Relaxed structures from a DFT study of these cases:
- Al vacancy in Pt2Al3 (P-3m1)
- Pt vacancy in Pt2Al3 (P-3m1)
- Al on Pt's site in Pt2Al3 (P-3m1)
- Pt on Al's site in Pt2Al3 (P-3m1)
- interstitial Al in Pt2Al3 (P-3m1)
- interstitial Pt in Pt2Al3 (P-3m1)

They can include metastable forms and reference structures, such as a clean host or a free molecule. Learned potentials proposed many of the starting structures, and made any amorphous part.

A periodic cell (Al82Pt53), relaxed in r2SCAN:
135
Lattice="12.636 0 0 -6.318 10.9431 0 0 0 15.5747" pbc="T T T"
Al 6.318 3.644 0.015
Al -4.208 7.298 0.015
Al 4.208 7.298 0.015
Al 0 2.433 0.718
Pt 4.216 2.433 0.867
Pt 8.421 2.433 0.867
Pt -2.108 6.083 0.867
Pt 2.108 6.083 0.867
Pt 6.318 6.08 0.858
Pt -4.21 9.725 0.867
Pt 0 9.728 0.865
Pt 4.211 9.725 0.867
Al 6.318 1.209 1.833
Al 4.216 4.867 1.834
Al 8.421 4.867 1.834
Al -2.099 8.516 1.833
Al 2.099 8.516 1.833
Al 6.318 8.508 1.834
Al 2.244 1.137 1.867
Al 10.392 1.137 1.867
Al 0 5.023 1.868
Al 0 2.433 3.379
Al 4.236 2.453 3.374
Al 8.4 2.453 3.374
Al -2.136 6.09 3.374
Al 2.136 6.09 3.374
Al 6.318 6.08 3.36
Al -4.218 9.697 3.374
Al 0 9.728 3.365
Al 4.218 9.697 3.374
Pt 2.099 1.221 4.318
Pt 6.318 1.216 4.331
Pt 10.537 1.221 4.318
Pt 0 4.856 4.318
Pt 4.217 4.867 4.332
Pt 8.419 4.867 4.332
Pt -2.105 8.512 4.331
Pt 2.105 8.513 4.331
Pt 6.318 8.506 4.332
Al 4.21 0.002 5.191
Al 8.427 0.002 5.191
Al 6.318 3.649 5.207
Al 2.109 3.65 5.207
Al 10.527 3.65 5.207
Al -4.212 7.296 5.207
Al 0 7.293 5.191
Al 4.213 7.296 5.207
Al 6.318 10.941 5.207
Pt 0 2.433 6.058
Pt 4.208 2.43 6.055
Pt 8.428 2.43 6.055
Pt -2.102 6.078 6.055
Pt 2.102 6.078 6.055
Pt 6.318 6.08 6.061
Pt -4.212 9.732 6.055
Pt 0 9.728 6.058
Pt 4.212 9.732 6.055
Al 2.107 1.216 7.026
Al 6.318 1.213 7.025
Al 10.53 1.216 7.026
Al 0 4.865 7.026
Al 4.209 4.863 7.026
Al 8.427 4.862 7.026
Al -2.103 8.514 7.025
Al 2.103 8.514 7.025
Al 6.318 8.516 7.026
Al 0 2.433 8.549
Al 4.21 2.431 8.555
Al 8.426 2.431 8.555
Al -2.103 6.08 8.555
Al 2.104 6.08 8.555
Al 6.318 6.08 8.551
Al -4.211 9.731 8.555
Al 0 9.728 8.553
Al 4.212 9.731 8.555
Pt 2.108 1.216 9.521
Pt 6.318 1.219 9.523
Pt 10.528 1.216 9.521
Pt 0 4.867 9.521
Pt 4.207 4.862 9.52
Pt 8.429 4.862 9.52
Pt -2.108 8.511 9.523
Pt 2.108 8.511 9.522
Pt 6.318 8.518 9.52
Al 0 0 10.38
Al 4.211 0.001 10.375
Al 8.425 0.001 10.374
Al -2.107 3.649 10.38
Al 2.107 3.649 10.38
Al 6.318 3.645 10.383
Al -4.209 7.298 10.383
Al 0 7.295 10.374
Al 4.209 7.298 10.383
Pt 0 2.433 11.22
Pt 6.318 6.08 11.224
Pt 0 9.728 11.245
Pt 4.206 2.428 11.26
Pt 8.43 2.428 11.26
Pt -2.099 6.078 11.26
Pt 2.1 6.078 11.26
Pt -4.211 9.735 11.26
Pt 4.211 9.735 11.26
Al 2.115 1.212 12.228
Al 6.318 1.209 12.208
Al 10.521 1.211 12.228
Al 0 4.875 12.228
Al 4.214 4.866 12.203
Al 8.422 4.866 12.203
Al -2.099 8.516 12.208
Al 2.099 8.516 12.208
Al 6.318 8.509 12.203
Al 0 2.433 13.645
Al 4.234 2.43 13.746
Al 8.402 2.43 13.746
Al -2.115 6.101 13.746
Al 2.115 6.101 13.746
Al 6.318 6.08 13.71
Al -4.199 9.71 13.746
Al 0 9.728 13.739
Al 4.199 9.71 13.746
Pt 6.318 1.212 14.707
Pt 4.248 4.885 14.698
Pt 8.388 4.885 14.698
Pt -2.101 8.515 14.707
Pt 2.102 8.515 14.707
Pt 6.318 8.47 14.698
Pt 2.019 1.267 14.794
Pt 10.617 1.267 14.794
Pt 0 4.764 14.794
Al 2.205 3.706 15.425
Al 10.431 3.706 15.425
Al 6.318 10.829 15.425
Al 4.213 0 15.553
Al 8.423 0 15.553
Al 0 7.298 15.553

A periodic cell (Al80Pt55), relaxed in r2SCAN:
135
Lattice="12.636 0 0 -6.318 10.9431 0 0 0 15.5747" pbc="T T T"
Al 4.205 0.005 0.02
Al 8.43 0.005 0.02
Al 6.318 3.642 0.02
Al -4.206 7.3 0.02
Al 0 7.288 0.02
Al 4.206 7.3 0.02
Pt 0 2.432 0.613
Pt 4.192 2.432 0.87
Pt 8.443 2.432 0.87
Pt -2.096 6.064 0.87
Pt 2.096 6.064 0.87
Pt 6.318 6.08 0.873
Pt -4.221 9.745 0.87
Pt 0 9.728 0.865
Pt 4.221 9.745 0.87
Al 6.318 1.218 1.827
Al 4.202 4.859 1.838
Al 8.434 4.859 1.838
Al -2.108 8.511 1.827
Al 2.107 8.511 1.827
Al 6.318 8.524 1.838
Al 1.964 1.298 1.886
Al 10.671 1.298 1.886
Al 0 4.702 1.886
Pt 0 2.434 3.296
Al 4.228 2.415 3.353
Al 8.408 2.415 3.353
Al -2.099 6.103 3.354
Al 2.098 6.103 3.354
Al 6.318 6.08 3.365
Al -4.189 9.723 3.353
Al 0 9.728 3.356
Al 4.188 9.723 3.353
Pt 6.318 1.214 4.322
Pt 4.193 4.854 4.329
Pt 8.443 4.853 4.329
Pt -2.104 8.514 4.322
Pt 2.103 8.514 4.322
Pt 6.318 8.534 4.329
Pt 2.234 1.142 4.382
Pt 10.401 1.142 4.382
Pt 0 5.014 4.382
Al 0 0.076 5.026
Al -2.04 3.611 5.025
Al 2.04 3.611 5.026
Al 6.318 3.652 5.198
Al 0 7.324 5.228
Al 4.214 7.295 5.198
Al 8.421 7.295 5.198
Al -2.083 10.931 5.227
Al 2.082 10.931 5.227
Pt 6.318 6.08 6.046
Pt 0 2.433 6.092
Pt 4.217 2.45 6.073
Pt 8.418 2.45 6.073
Pt -2.124 6.077 6.073
Pt 2.124 6.077 6.073
Pt -4.225 9.714 6.073
Pt 0 9.728 6.067
Pt 4.224 9.714 6.073
Al 2.093 1.224 7.032
Al 6.318 1.238 7.025
Al 10.542 1.224 7.032
Al 0 4.85 7.032
Al 4.203 4.86 7.022
Al 8.432 4.86 7.022
Al -2.125 8.502 7.025
Al 2.124 8.502 7.025
Al 6.318 8.522 7.022
Al 6.318 6.08 8.541
Al 0 2.433 8.553
Al 4.21 2.434 8.553
Al 8.426 2.434 8.553
Al -2.106 6.078 8.553
Al 2.106 6.078 8.553
Al -4.214 9.729 8.553
Al 0 9.728 8.553
Al 4.214 9.729 8.553
Pt 2.11 1.214 9.526
Pt 6.318 1.213 9.52
Pt 10.525 1.214 9.526
Pt 0 4.87 9.526
Pt 4.214 4.866 9.519
Pt 8.422 4.866 9.519
Pt -2.103 8.514 9.521
Pt 2.103 8.514 9.521
Pt 6.318 8.51 9.519
Al 4.213 0 10.38
Al 8.423 0 10.38
Al -2.108 3.65 10.382
Al 2.108 3.65 10.382
Al 6.318 3.65 10.379
Al -4.213 7.296 10.379
Al 0 7.298 10.38
Al 4.213 7.296 10.379
Al -6.318 10.942 10.382
Pt 0 2.433 11.232
Pt 4.218 2.436 11.246
Pt 8.417 2.436 11.247
Pt -2.112 6.085 11.247
Pt 2.111 6.085 11.247
Pt 6.318 6.08 11.246
Pt -4.212 9.721 11.246
Pt 4.211 9.721 11.247
Pt 0 9.728 11.257
Al 2.119 1.209 12.207
Al 6.318 1.216 12.219
Al 10.516 1.209 12.207
Al 0 4.88 12.208
Al 4.213 4.865 12.215
Al 8.422 4.865 12.215
Al -2.105 8.513 12.219
Al 2.105 8.513 12.219
Al 6.318 8.511 12.215
Al 0 2.433 13.687
Al 4.221 2.429 13.742
Al 8.415 2.429 13.742
Al -2.108 6.09 13.743
Al 2.107 6.09 13.743
Al 6.318 6.08 13.741
Al -4.204 9.722 13.742
Al 4.204 9.722 13.742
Al 0 9.728 13.751
Pt 2.142 1.196 14.684
Pt 6.318 1.219 14.716
Pt 10.493 1.196 14.684
Pt 0 4.906 14.684
Pt 4.223 4.871 14.705
Pt 8.413 4.871 14.705
Pt -2.108 8.511 14.716
Pt 2.107 8.511 14.716
Pt 6.318 8.499 14.704
Al 2.119 3.656 15.526
Al 10.517 3.656 15.526
Al 6.318 10.929 15.526

A periodic cell (Al80Pt55), relaxed in r2SCAN:
135
Lattice="12.636 0 0 -6.318 10.9431 0 0 0 15.5747" pbc="T T T"
Al 6.318 3.648 0.003
Pt 0 0 0.439
Pt 4.213 2.433 0.872
Pt 8.422 2.433 0.872
Pt 0 2.619 0.882
Pt -2.099 6.084 0.87
Pt 2.099 6.084 0.87
Pt 6.318 6.078 0.872
Pt -4.051 9.635 0.882
Pt 4.051 9.635 0.882
Pt 0 9.72 0.87
Al 2.011 1.162 1.793
Al 6.318 1.222 1.832
Al 10.625 1.162 1.793
Al 4.217 4.861 1.832
Al 8.419 4.861 1.832
Al 6.318 8.621 1.793
Al 0 4.918 1.853
Al -2.06 8.485 1.852
Al 2.059 8.485 1.852
Al 4.188 2.419 3.346
Al 8.447 2.419 3.346
Al 6.318 6.107 3.346
Al 0 2.476 3.365
Al -2.113 6.076 3.368
Al 2.112 6.076 3.368
Al -4.174 9.706 3.365
Al 0 9.735 3.368
Al 4.173 9.706 3.365
Pt 2.099 1.212 4.305
Pt 6.318 1.216 4.325
Pt 10.537 1.212 4.305
Pt 4.211 4.864 4.325
Pt 8.424 4.864 4.325
Pt 6.318 8.52 4.305
Pt 0 4.881 4.352
Pt -2.091 8.503 4.352
Pt 2.091 8.503 4.352
Al 0 0 5.17
Al 4.21 0.002 5.191
Al 8.425 0.002 5.191
Al 2.107 3.646 5.191
Al 6.318 3.648 5.167
Al 10.529 3.646 5.191
Al 0 7.296 5.216
Al 4.214 7.296 5.191
Al 8.422 7.296 5.191
Pt 4.209 2.431 6.049
Pt 8.427 2.431 6.049
Pt 6.318 6.083 6.049
Pt 0 2.431 6.054
Pt -2.111 6.077 6.068
Pt 2.111 6.077 6.069
Pt -4.214 9.729 6.054
Pt 0 9.733 6.068
Pt 4.213 9.729 6.054
Al 2.102 1.214 7.015
Al 6.318 1.22 7.02
Al 10.533 1.214 7.015
Al 0 4.86 7.03
Al 4.215 4.862 7.02
Al 8.421 4.862 7.02
Al -2.11 8.514 7.03
Al 2.11 8.514 7.03
Al 6.318 8.516 7.015
Al 4.209 2.431 8.546
Al 8.427 2.431 8.546
Al 6.318 6.083 8.546
Al 0 2.43 8.552
Al -2.109 6.079 8.555
Al 2.108 6.079 8.555
Al -4.214 9.729 8.552
Al 0 9.73 8.555
Al 4.214 9.729 8.552
Pt 2.105 1.216 9.514
Pt 6.318 1.219 9.512
Pt 10.53 1.216 9.514
Pt 0 4.862 9.518
Pt 4.214 4.863 9.512
Pt 8.421 4.863 9.512
Pt -2.108 8.513 9.517
Pt 2.107 8.513 9.517
Pt 6.318 8.512 9.514
Al 0 0 10.377
Al 4.21 0.002 10.384
Al 8.426 0.002 10.384
Al 2.106 3.645 10.384
Al 6.318 3.648 10.377
Al 10.529 3.645 10.384
Al 0 7.296 10.4
Al 4.214 7.297 10.384
Al 8.421 7.297 10.384
Pt 4.216 2.434 11.24
Pt 8.42 2.434 11.24
Pt -2.111 6.077 11.237
Pt 2.111 6.077 11.237
Pt 6.318 6.076 11.24
Pt 0 9.733 11.237
Pt 0 2.427 11.253
Pt -4.216 9.73 11.253
Pt 4.216 9.73 11.253
Al 2.11 1.219 12.212
Al 6.318 1.222 12.214
Al 10.525 1.219 12.212
Al 0 4.85 12.212
Al 4.216 4.861 12.214
Al 8.419 4.861 12.214
Al -2.118 8.518 12.212
Al 2.117 8.518 12.212
Al 6.318 8.506 12.212
Al 4.187 2.418 13.743
Al 8.449 2.418 13.743
Al -2.099 6.084 13.73
Al 2.099 6.084 13.73
Al 6.318 6.109 13.743
Al 0 9.719 13.73
Al 0 2.372 13.768
Al -4.265 9.758 13.768
Al 4.264 9.758 13.768
Pt 2.125 1.227 14.693
Pt 6.318 1.221 14.7
Pt 10.511 1.227 14.693
Pt 0 4.882 14.683
Pt 4.216 4.862 14.7
Pt 8.42 4.862 14.7
Pt -2.091 8.503 14.683
Pt 2.09 8.503 14.683
Pt 6.318 8.49 14.693
Al 0 7.296 15.54
Al 4.231 0.006 15.56
Al 8.405 0.006 15.559
Al 2.12 3.662 15.56
Al 10.515 3.662 15.56
Al 4.207 7.276 15.56
Al 8.429 7.276 15.559
